Relaxed structures from a DFT study of these cases:
- an O vacancy near the interface of amorphous Al2O3 on amorphous In3GaZn2O8
- an O vacancy with added H near the interface of amorphous Al2O3 on amorphous In3GaZn2O8

They can include metastable forms and reference structures, such as a clean host or a free molecule. Learned potentials proposed many of the starting structures, and made any amorphous part.

A periodic cell (Al52Ga10HIn30O157Zn20, charge +3), relaxed in r2SCAN:
270
Lattice="11 0 0 0 11 0 0 0 26.1985" pbc="T T T"
O 7.688 9.563 0.238
O 0.327 10.068 0.256
In 8.242 3.511 0.384
In 2.621 3.845 0.619
Zn 3.587 0.372 0.75
Zn 6.949 0.251 0.853
O 4.027 5.483 0.946
O 9.254 5.171 0.99
O 5.983 3.158 1.246
In 3.363 7.497 1.212
O 1.296 7.754 1.18
In 9.448 9.129 1.185
In 0.1 6.027 1.398
Zn 0.051 2.505 1.63
O 9.188 2.301 1.767
O 3.281 9.717 1.784
O 3.273 2.096 1.874
Ga 5.44 4.826 1.995
Zn 1.354 9.841 1.998
O 1.105 4.036 2.262
O 5.909 0.036 2.489
O 9.462 7.503 2.454
O 0.863 0.853 2.601
O 8.847 10.554 2.641
Zn 8.521 5.729 2.694
O 6.632 6.038 2.715
In 5.235 1.993 2.886
O 3.955 7.309 3.191
Ga 10.325 0.155 3.543
Ga 2.317 1.678 3.466
Zn 8.828 2.767 3.581
O 4.795 4.013 3.56
O 0.592 6.532 3.583
O 0.245 9.489 3.636
In 4.355 9.568 3.584
O 7.065 2.074 3.963
O 9.467 4.539 4.073
Ga 10.234 7.761 4.143
O 3.729 0.637 4.189
In 7.314 10.76 4.242
In 0.673 4.491 4.307
Zn 2.247 7.255 4.258
Zn 4.323 5.629 4.437
O 6.142 9.023 4.429
In 6.644 7.032 4.649
O 9.973 1.531 4.652
O 1.741 2.659 4.908
O 2.548 5.472 5.099
O 8.653 7.168 5.092
O 2.953 8.861 5.152
Zn 1.163 9.558 5.4
In 6.362 2.889 5.747
O 6.889 5.016 5.692
O 8.854 10.178 5.662
O 10.927 8.095 5.893
O 6.35 0.617 6.028
O 4.982 6.77 6.031
Zn 4.311 0.666 6.078
In 9.036 4.91 6.157
O 4.402 2.653 6.413
O 0.28 4.818 6.377
Zn 1.142 1.624 6.521
In 9.245 1.024 6.588
In 2.715 4.119 6.593
O 8.164 2.96 6.804
In 8.971 8.411 6.927
O 1.03 10.713 6.879
In 3.909 8.281 7.037
Zn 0.435 6.588 7.094
Zn 5.802 5.439 7.299
O 10.605 2.219 7.468
O 4.308 10.331 7.516
O 9.425 6.364 7.673
O 1.844 7.793 7.822
O 2.121 2.656 7.888
O 7.113 8.645 7.859
In 6.47 10.713 7.968
O 4.092 4.778 8.136
Ga 0.94 9.477 8.223
O 8.389 0.514 8.45
In 4.048 2.511 8.679
O 10.195 9.065 8.742
O 5.959 1.702 8.828
In 7.772 2.766 8.903
O 6.787 4.836 8.89
O 4.421 8.005 9.11
In 0.327 2.974 9.23
Zn 8.626 5.573 9.277
O 9.389 3.827 9.78
Zn 2.279 7.502 9.784
In 6.565 8.112 9.836
O 1.851 9.614 9.82
In 3.993 10.046 9.842
O 3.367 1.012 9.989
In 4.791 5.209 10.101
O 6.121 10.167 10.108
In 9.208 0.089 10.317
O 10.909 1.2 10.292
Ga 10.15 8.03 10.332
O 1.829 3.778 10.393
O 8.488 7.194 10.382
Zn 1.59 0.409 10.645
O 0.523 6.882 10.566
O 4.623 3.231 10.688
Zn 5.884 1.571 10.893
O 7.889 1.677 10.905
O 3.196 6.36 11.047
O 5.997 6.517 11.144
O 9.844 9.48 11.517
Ga 2.994 2.807 11.58
In 1.399 5.345 11.841
In 9.094 2.99 11.959
O 3.723 9.524 11.996
Zn 7.83 6.443 12.154
O 2.098 1.339 12.282
In 4.482 7.479 12.331
O 10.796 3.994 12.381
O 7.866 4.585 12.61
O 5.276 1.215 12.677
O 6.238 8.566 12.696
O 2.924 4.165 12.816
Zn 5.477 10.332 12.838
O 9.967 1.353 13.222
Ga 9.907 8.956 13.312
Ga 0.785 1.439 13.524
O 8.691 7.564 13.503
O 0.612 8.389 13.738
In 2.445 9.468 13.653
O 0.859 5.684 13.982
O 3.378 7.548 14.029
Al 10.913 4.241 14.104
Ga 5.87 2.046 14.18
O 5.644 3.889 14.277
Al 7.475 4.237 14.295
O 7.695 2.419 14.375
Zn 3.814 4.498 14.386
O 1.292 10.979 14.542
O 0.903 2.894 14.648
In 7.117 8.502 14.596
O 6.3 10.439 14.681
O 9.38 9.917 14.824
Al 0.717 7.092 14.95
O 9.415 4.499 15.007
In 9.1 1.059 15.172
O 7.257 5.719 15.366
O 2.995 9.388 15.767
O 5.228 1.573 15.907
O 4.019 5.774 15.926
O 10.175 7.261 15.867
Al 3.592 7.633 15.877
Al 8.957 5.96 15.957
O 5.573 7.69 15.96
O 2.989 3.523 16.227
O 1.875 6.855 16.229
Al 1.746 10.55 16.245
Al 6.095 0.056 16.293
Al 9.719 8.961 16.33
Al 1.195 2.627 16.379
Al 5.742 5.862 16.396
O 10.372 2.047 16.611
O 8.029 8.48 16.628
Al 2.36 5.176 16.707
O 7.786 0.39 16.766
O 2.052 1.167 16.856
Al 4.541 2.898 16.898
O 0.242 9.743 16.944
O 0.65 4.241 17.075
O 5.73 4.189 17.203
Al 9.772 3.543 17.391
O 5.426 9.864 17.427
O 8.902 5.149 17.538
Al 6.483 8.278 17.483
O 8.028 2.887 17.781
O 3.786 7.751 17.887
O 6.611 6.399 17.967
Al 7.259 4.462 18.091
Al 7.886 1.239 18.303
Al 3.988 9.412 18.343
O 2.498 10.316 18.299
O 4.206 2.106 18.426
O 2.528 5.261 18.465
Al 2.614 1.199 18.645
Al 0.771 9.574 18.677
O 1.394 2.469 18.938
Al 2.665 6.924 18.976
O 6.42 0.656 19.128
Al 1.085 4.31 19.088
O 10.182 3.455 19.195
O 1.297 7.982 19.204
O 6.765 8.543 19.232
O 10.066 8.996 19.22
O 9.259 0.907 19.352
O 0.031 5.71 19.487
Al 10.833 1.806 19.61
O 0.498 0.02 19.741
Al 7.187 6.827 19.678
Al 5.052 1.595 19.938
O 7.474 4.703 19.866
Al 10.622 7.397 19.923
Al 9.408 5.001 19.96
O 8.885 6.767 20.075
O 4.487 9.367 20.152
Al 6.348 10.05 20.163
Al 9.552 10.353 20.202
O 3.36 0.897 20.35
O 3.383 6.768 20.581
O 5.886 6.39 20.845
O 1.85 4.271 20.935
O 7.959 10.218 20.924
O 5.85 2.867 20.993
Al 6.162 4.663 21.291
Al 4.801 7.784 21.26
O 5.566 0.364 21.369
O 0.361 1.816 21.365
Al 3.766 10.529 21.446
Al 0.813 0.076 21.564
O 9.819 4.594 21.647
O 2.067 9.799 21.646
Al 2.936 5.473 21.694
O 0.106 7.387 21.657
O 10.256 10.26 21.867
O 6.173 8.74 21.985
Al 1.357 3.025 22.08
Al 6.508 1.68 22.241
O 4.363 4.607 22.374
Al 1.666 8.086 22.423
Al 0.118 5.677 22.502
Al 7.551 9.631 22.49
O 8.117 2.31 22.703
O 3.659 8.114 22.665
O 7.175 4.921 22.806
O 1.853 6.267 22.844
O 2.728 2.275 22.976
Al 8.788 4.06 22.983
O 0.671 3.989 23.336
O 3.938 10.812 23.299
O 7.1 0.071 23.528
O 0.917 0.312 23.505
Al 4.109 3.247 23.491
Al 10.386 9.981 23.573
O 5.486 2.103 23.674
O 8.684 8.872 23.743
O 9.864 5.76 23.822
Al 2.579 0.733 23.871
O 0.642 8.714 23.919
Al 5.421 0.022 24.276
Al 8.508 1.495 24.28
Al 6.575 5.616 24.34
Al 4.191 8.085 24.302
Al 9.305 7.207 24.507
O 9.343 3.296 24.596
O 4.972 6.444 24.633
O 9.774 0.301 24.662
O 5.548 9.188 24.724
O 7.564 6.979 24.924
Al 0.059 3.847 24.954
Al 7.194 8.701 25.066
O 4.002 3.352 25.265
O 6.632 4.227 25.336
H 4.501 5.901 25.307
Al 0.482 0.625 25.42
O 2.869 8.189 25.44
O 2.303 0.571 25.56
Al 5.707 2.624 25.622
O 7.45 1.715 25.704
Al 0.99 8.432 25.68
O 5.175 0.77 25.884
O 0.448 2.346 25.893
O 1.021 4.976 25.946
O 10.24 7.736 25.874

A periodic cell (Al52Ga10HIn30O157Zn20, charge +3), relaxed in r2SCAN:
270
Lattice="11 0 0 0 11 0 0 0 26.1985" pbc="T T T"
O 0.361 10.153 0.195
In 8.424 3.34 0.382
O 7.34 9.134 0.375
In 2.595 3.809 0.576
Zn 3.512 0.385 0.734
Zn 6.744 10.979 0.825
In 3.311 7.451 1.149
In 9.302 9.061 1.123
O 6.029 2.783 1.207
O 1.259 7.793 1.184
O 9.283 4.972 1.307
O 3.98 5.325 1.307
In 0.065 6.059 1.399
Ga 5.71 4.581 1.543
Zn 0.101 2.564 1.573
O 3.241 9.735 1.741
O 9.283 2.137 1.849
O 3.279 2.103 1.883
H 6.906 6.782 1.903
Zn 1.305 9.809 1.964
O 1.137 4.068 2.245
O 6.728 5.993 2.437
O 9.489 7.432 2.404
O 0.854 0.854 2.518
O 5.842 10.913 2.531
O 8.769 10.463 2.574
In 5.239 1.886 2.922
Zn 8.67 5.676 3.063
O 3.922 7.364 3.112
Ga 10.27 0.189 3.36
Ga 2.283 1.641 3.427
O 5.296 3.969 3.427
Zn 4.054 5.379 3.469
Zn 8.873 2.685 3.634
O 0.612 6.573 3.635
O 0.194 9.526 3.627
In 4.301 9.556 3.565
O 7.127 1.929 3.973
Ga 10.229 7.825 4.109
O 3.684 0.625 4.188
O 9.562 4.396 4.312
In 0.763 4.533 4.279
In 7.27 10.657 4.293
Zn 2.309 7.232 4.384
O 6.077 8.912 4.389
O 10.014 1.404 4.67
O 1.732 2.667 4.835
O 2.763 5.362 4.833
In 6.51 6.986 4.946
O 8.581 7.244 4.924
O 2.889 8.904 5.183
Zn 1.087 9.622 5.417
In 6.323 3.016 5.574
O 8.745 10.126 5.742
O 6.931 5.051 5.769
O 10.877 8.119 5.894
O 6.238 0.523 5.997
Zn 4.279 0.709 6.082
O 4.966 6.848 6.342
Zn 1.08 1.714 6.42
O 4.413 2.703 6.352
In 9.376 4.435 6.445
O 0.658 4.915 6.417
In 2.792 4.197 6.544
In 9.31 0.94 6.618
O 8.014 2.807 6.792
In 8.93 8.306 6.889
O 0.722 10.82 6.88
Zn 0.455 6.673 7.116
In 3.867 8.373 7.124
O 10.496 2.592 7.231
Zn 5.795 5.414 7.372
O 9.473 6.206 7.612
O 4.215 10.417 7.589
O 2.104 2.629 7.804
O 1.816 7.909 7.839
O 7.105 8.62 7.874
In 6.463 10.711 7.934
O 4.066 4.726 8.191
Ga 0.857 9.563 8.245
O 8.389 0.536 8.457
In 4.012 2.517 8.661
O 10.148 8.997 8.717
O 5.897 1.659 8.849
In 7.694 2.735 8.904
O 6.775 4.785 8.947
In 0.339 2.988 9.144
O 4.355 8.102 9.227
Zn 8.595 5.56 9.274
O 9.379 3.791 9.727
Zn 2.273 7.57 9.818
In 6.53 8.138 9.849
O 1.808 9.669 9.822
In 3.975 10.138 9.88
O 10.89 1.119 9.987
O 3.305 1.096 10.06
In 4.775 5.187 10.149
O 6.137 10.2 10.1
In 9.155 0.096 10.345
Ga 10.136 8.019 10.33
O 1.809 3.745 10.371
O 8.475 7.179 10.364
O 0.527 6.893 10.578
Zn 1.509 0.417 10.664
O 4.628 3.222 10.705
Zn 5.86 1.578 10.912
O 7.866 1.69 10.924
O 3.176 6.35 11.056
O 5.985 6.529 11.141
Ga 2.979 2.739 11.544
O 9.832 9.488 11.507
In 1.402 5.315 11.828
In 9.069 3.024 11.952
O 3.711 9.558 12.003
Zn 7.811 6.458 12.145
O 2.005 1.323 12.282
In 4.465 7.507 12.305
O 10.781 3.998 12.389
O 7.838 4.601 12.603
O 5.247 1.225 12.699
O 6.224 8.585 12.693
O 2.894 4.093 12.805
Zn 5.469 10.346 12.867
O 9.943 1.352 13.202
Ga 9.895 8.967 13.307
O 8.674 7.579 13.492
Ga 0.755 1.437 13.575
In 2.422 9.472 13.64
O 0.597 8.379 13.714
O 0.885 5.664 13.992
O 3.37 7.543 14.006
Al 10.905 4.243 14.117
Ga 5.853 2.07 14.191
O 5.634 3.909 14.279
Al 7.47 4.255 14.298
O 7.682 2.434 14.385
Zn 3.796 4.504 14.354
In 7.105 8.499 14.599
O 1.268 10.962 14.553
O 0.853 2.883 14.701
O 6.324 10.451 14.687
O 9.38 9.931 14.823
Al 0.718 7.089 14.932
O 9.39 4.524 14.981
In 9.089 1.077 15.183
O 7.241 5.726 15.378
O 3.026 9.4 15.722
O 10.175 7.255 15.848
O 5.218 1.584 15.916
O 4.011 5.774 15.901
Al 3.6 7.644 15.851
Al 8.944 5.968 15.96
O 5.582 7.691 15.964
O 1.88 6.887 16.215
Al 1.768 10.536 16.245
Al 6.103 0.073 16.294
O 2.956 3.528 16.252
Al 9.734 8.958 16.311
Al 5.726 5.86 16.406
Al 1.169 2.645 16.451
O 8.048 8.472 16.635
O 10.332 2.07 16.667
Al 2.342 5.198 16.684
O 7.787 0.414 16.783
O 2.002 1.152 16.868
Al 4.504 2.892 16.923
O 0.259 9.717 16.933
O 0.606 4.297 17.074
O 5.699 4.192 17.236
Al 9.746 3.572 17.439
O 5.469 9.868 17.424
O 8.87 5.162 17.541
Al 6.504 8.282 17.495
O 8.004 2.9 17.849
O 3.82 7.761 17.867
O 6.592 6.405 17.994
Al 7.232 4.475 18.131
O 2.554 10.277 18.234
Al 7.891 1.24 18.333
Al 4.044 9.414 18.341
O 4.163 2.054 18.426
O 2.525 5.299 18.438
Al 2.519 1.15 18.672
Al 0.805 9.595 18.66
O 1.387 2.55 18.848
Al 2.691 6.953 18.95
Al 1.108 4.355 19.087
O 6.436 0.655 19.184
O 10.149 3.485 19.244
O 1.306 7.985 19.185
O 6.783 8.557 19.257
O 10.119 9.059 19.259
O 9.294 0.888 19.36
O 0.713 0.155 19.594
Al 10.853 1.84 19.565
O 0.044 5.713 19.577
Al 7.194 6.834 19.698
Al 5.018 1.592 19.93
O 7.465 4.736 19.916
Al 10.646 7.429 19.936
Al 9.401 5.032 20.021
O 8.902 6.806 20.05
O 4.502 9.384 20.159
Al 6.356 10.038 20.247
Al 9.485 10.351 20.232
O 3.314 0.91 20.382
O 3.441 6.779 20.539
O 1.937 4.268 20.886
O 5.932 6.42 20.921
O 5.808 2.894 20.993
O 7.954 10.223 21.026
O 0.421 1.871 21.301
Al 4.811 7.798 21.273
Al 0.923 0.141 21.448
O 5.533 0.388 21.392
Al 6.121 4.689 21.357
Al 3.764 10.538 21.451
O 2.093 9.785 21.597
Al 2.967 5.496 21.652
O 0.117 7.43 21.663
O 10.378 10.36 21.746
O 9.699 4.709 21.76
O 6.153 8.783 21.994
Al 1.412 3.059 22.052
Al 6.453 1.706 22.214
O 4.394 4.687 22.415
Al 1.687 8.107 22.415
Al 0.15 5.728 22.516
Al 7.591 9.522 22.582
O 8.12 2.193 22.686
O 3.667 8.091 22.672
O 1.896 6.285 22.786
O 2.787 2.362 22.972
Al 8.684 3.908 22.951
O 7.077 4.777 22.954
O 0.681 4.02 23.267
O 3.905 10.87 23.284
O 0.957 0.371 23.448
Al 10.474 9.993 23.446
Al 4.148 3.319 23.531
O 8.97 8.859 23.488
O 7.074 10.994 23.563
O 5.547 2.19 23.696
Al 2.583 0.834 23.862
O 0.726 8.761 23.896
O 10.259 5.931 24.031
Al 8.357 1.196 24.19
Al 4.136 8.003 24.32
Al 5.385 10.916 24.258
Al 9.41 7.364 24.41
Al 6.607 5.584 24.494
O 9.785 0.27 24.573
O 9.26 3.585 24.599
O 5.39 9.216 24.737
O 7.747 6.919 24.825
Al 10.985 4.149 24.861
O 5.314 6.78 24.95
O 4.075 3.365 25.304
Al 0.444 0.731 25.366
O 2.807 8.129 25.431
Al 6.584 8.121 25.386
O 2.278 0.804 25.552
O 7.486 1.662 25.641
Al 5.737 2.489 25.627
Al 0.96 8.504 25.676
O 0.292 2.479 25.805
O 6.59 4.387 25.769
O 5.167 0.689 25.852
O 10.217 7.854 25.883
O 1.074 5.054 25.964

A periodic cell (Al52Ga10HIn30O157Zn20, charge +3), relaxed in r2SCAN:
270
Lattice="11 0 0 0 11 0 0 0 26.1985" pbc="T T T"
In 8.358 3.603 0.15
O 0.433 10.156 0.176
In 2.51 3.625 0.512
O 7.242 8.773 0.635
Zn 3.589 0.294 0.673
O 9.305 5.171 1.02
O 6.013 2.968 1.219
In 3.245 7.325 1.161
O 1.199 7.773 1.205
In 9.359 9 1.154
H 6.71 9.417 1.155
Zn 7.676 0.889 1.335
O 3.819 5.185 1.433
In 0.15 5.961 1.521
Zn 10.961 2.453 1.589
O 9.031 2.322 1.702
O 3.257 9.695 1.746
O 3.227 2.022 1.87
Zn 1.305 9.831 1.948
Ga 5.569 4.579 1.983
O 1.002 3.956 2.337
O 6.183 10.977 2.286
O 8.903 10.593 2.382
O 9.417 7.463 2.501
O 0.8 0.83 2.578
Zn 8.461 5.734 2.676
O 6.561 5.952 2.652
In 5.192 1.766 2.801
O 3.768 7.246 3.158
Ga 2.269 1.611 3.443
Ga 10.289 0.096 3.53
Zn 3.611 5.155 3.457
Zn 8.753 2.78 3.575
O 4.947 3.758 3.632
In 4.166 9.408 3.605
O 0.188 9.455 3.633
O 0.527 6.477 3.677
O 7.058 1.932 3.915
O 3.73 0.54 4.128
O 9.354 4.529 4.066
Ga 10.134 7.701 4.196
O 6.036 8.911 4.244
In 7.19 10.654 4.252
In 0.538 4.376 4.38
Zn 2.179 7.182 4.439
O 9.935 1.532 4.559
In 6.379 6.885 4.642
O 1.739 2.581 4.906
O 2.527 5.324 4.975
O 8.48 7.159 5.097
O 2.866 8.81 5.227
Zn 1.062 9.532 5.407
O 8.836 10.176 5.519
In 6.271 2.94 5.58
O 6.783 5.016 5.691
O 10.816 8.087 5.926
O 6.29 0.537 6.001
Zn 4.279 0.624 6.054
In 8.912 4.985 6.145
O 5.01 6.9 6.26
O 4.403 2.584 6.41
O 0.127 4.848 6.376
In 9.156 1.067 6.486
Zn 1.149 1.591 6.545
In 2.881 4.089 6.513
O 8.077 2.967 6.713
In 8.856 8.418 6.919
O 1.046 10.684 6.886
Zn 0.339 6.585 7.161
In 3.87 8.321 7.158
O 10.571 2.152 7.436
Zn 5.781 5.504 7.355
O 4.236 10.377 7.567
O 9.337 6.41 7.693
O 2.101 2.725 7.831
O 1.781 7.782 7.861
O 7.101 8.728 7.986
In 6.4 10.756 7.999
O 4.093 4.743 8.161
Ga 0.902 9.477 8.249
O 8.352 0.535 8.36
In 4.012 2.52 8.698
O 5.93 1.726 8.824
In 7.757 2.779 8.841
O 10.142 9.114 8.767
O 6.779 4.824 8.899
In 0.319 3.006 9.16
Zn 8.584 5.595 9.306
O 4.364 8.098 9.25
O 9.389 3.845 9.72
Zn 2.274 7.517 9.832
O 1.79 9.643 9.855
In 3.932 10.124 9.91
O 3.248 1.075 10.007
In 6.549 8.209 9.984
In 4.811 5.175 10.138
In 9.211 0.061 10.196
O 6.07 10.276 10.164
O 10.835 1.283 10.31
Ga 10.143 8.037 10.347
O 1.823 3.738 10.384
O 8.476 7.214 10.413
O 0.513 6.879 10.571
Zn 1.477 0.425 10.678
O 4.636 3.204 10.706
O 7.921 1.669 10.845
Zn 5.939 1.571 10.901
O 3.198 6.328 11.061
O 6.006 6.497 11.169
O 9.845 9.509 11.504
Ga 2.99 2.739 11.563
In 1.418 5.305 11.836
In 9.163 2.946 11.899
O 3.725 9.541 12.017
Zn 7.869 6.391 12.158
O 2.079 1.292 12.311
In 4.484 7.487 12.317
O 10.817 3.991 12.396
O 7.912 4.537 12.592
O 6.26 8.604 12.618
O 5.285 1.237 12.682
O 2.919 4.093 12.817
Zn 5.488 10.358 12.834
O 9.991 1.376 13.26
Ga 9.921 8.972 13.294
O 8.7 7.571 13.485
Ga 0.806 1.437 13.586
O 0.623 8.377 13.705
In 2.444 9.477 13.65
O 0.905 5.66 13.993
O 3.394 7.542 14.012
Al 10.938 4.228 14.122
Ga 5.878 2.071 14.183
O 5.67 3.912 14.264
Al 7.519 4.226 14.289
O 7.7 2.414 14.417
Zn 3.831 4.498 14.359
In 7.131 8.503 14.559
O 1.291 10.957 14.571
O 0.906 2.884 14.713
O 6.318 10.428 14.677
O 9.408 9.929 14.811
Al 0.753 7.088 14.927
O 9.431 4.503 15.005
In 9.136 1.082 15.194
O 7.279 5.716 15.356
O 3.053 9.396 15.73
O 10.211 7.258 15.839
O 5.247 1.581 15.909
O 4.046 5.776 15.901
Al 8.977 5.974 15.945
Al 3.631 7.644 15.854
O 5.613 7.697 15.938
O 1.913 6.887 16.214
Al 6.131 0.07 16.281
O 2.995 3.53 16.255
Al 9.765 8.959 16.294
Al 1.796 10.53 16.257
Al 5.765 5.861 16.384
Al 1.218 2.641 16.462
O 8.079 8.472 16.608
O 10.383 2.062 16.687
Al 2.379 5.2 16.686
O 7.821 0.4 16.773
O 2.039 1.143 16.882
Al 4.542 2.893 16.917
O 0.28 9.721 16.946
O 0.649 4.3 17.073
O 5.741 4.195 17.224
Al 9.8 3.59 17.412
O 5.499 9.875 17.433
O 8.916 5.179 17.533
Al 6.538 8.287 17.465
O 8.056 2.906 17.803
O 3.862 7.759 17.875
O 6.636 6.423 17.963
Al 7.283 4.477 18.097
Al 7.952 1.255 18.303
O 2.593 10.267 18.253
O 4.188 2.058 18.414
O 2.566 5.307 18.442
Al 4.081 9.406 18.358
Al 2.542 1.142 18.686
Al 0.83 9.61 18.677
O 1.425 2.56 18.854
Al 2.723 6.961 18.957
O 6.48 0.693 19.147
Al 1.149 4.362 19.088
O 10.179 3.486 19.227
O 1.333 7.992 19.177
O 6.845 8.59 19.225
O 10.153 9.079 19.292
O 9.307 0.878 19.389
O 0.767 0.184 19.594
Al 10.881 1.845 19.562
O 0.081 5.723 19.558
Al 7.236 6.863 19.659
Al 5.043 1.61 19.907
O 7.515 4.726 19.874
Al 10.681 7.436 19.931
Al 9.444 5.037 19.998
O 8.936 6.808 20.041
Al 6.404 10.116 20.133
O 4.599 9.379 20.194
Al 9.469 10.337 20.273
O 3.379 0.9 20.377
O 3.454 6.814 20.558
O 5.942 6.426 20.822
O 5.823 2.911 20.94
O 1.963 4.286 20.885
O 7.928 10.138 21.055
O 0.436 1.894 21.305
Al 6.167 4.7 21.255
Al 4.853 7.79 21.323
O 5.602 0.385 21.377
Al 0.943 0.165 21.465
Al 3.821 10.54 21.473
O 2.126 9.819 21.592
O 9.78 4.694 21.736
Al 2.991 5.516 21.651
O 0.148 7.441 21.657
O 10.39 10.393 21.762
Al 1.442 3.072 22.052
Al 6.43 1.753 22.206
O 6.158 8.59 22.264
O 4.436 4.73 22.398
Al 1.719 8.13 22.409
Al 0.196 5.745 22.508
Al 7.564 9.471 22.633
O 8.12 2.142 22.686
O 3.65 8.135 22.686
O 7.165 4.807 22.783
O 1.928 6.308 22.786
O 2.832 2.351 22.924
Al 8.719 3.862 22.867
O 0.776 4.054 23.289
O 3.986 10.856 23.308
O 1.006 0.397 23.454
Al 4.154 3.359 23.505
O 9 8.846 23.481
Al 10.482 9.978 23.455
O 5.567 2.281 23.652
O 7.077 10.92 23.665
Al 2.656 0.843 23.859
O 0.766 8.78 23.891
O 10.326 5.959 24.043
Al 8.343 1.151 24.208
Al 6.572 5.566 24.297
Al 4.115 7.996 24.332
Al 9.384 7.347 24.4
Al 5.413 10.86 24.396
O 9.359 3.584 24.492
O 9.812 0.269 24.584
Al 0.02 4.241 24.845
O 7.714 6.887 24.781
O 5.269 6.709 24.868
O 5.332 9.18 24.966
Al 0.497 0.736 25.335
O 4.02 3.419 25.265
O 6.595 4.254 25.407
O 2.317 0.833 25.548
O 2.784 8.047 25.459
Al 6.492 7.961 25.453
Al 5.704 2.583 25.591
O 7.537 1.709 25.671
Al 0.956 8.488 25.67
O 5.103 0.845 25.804
O 10.18 7.919 25.842
O 0.352 2.486 25.858
O 1.11 5.048 26.023
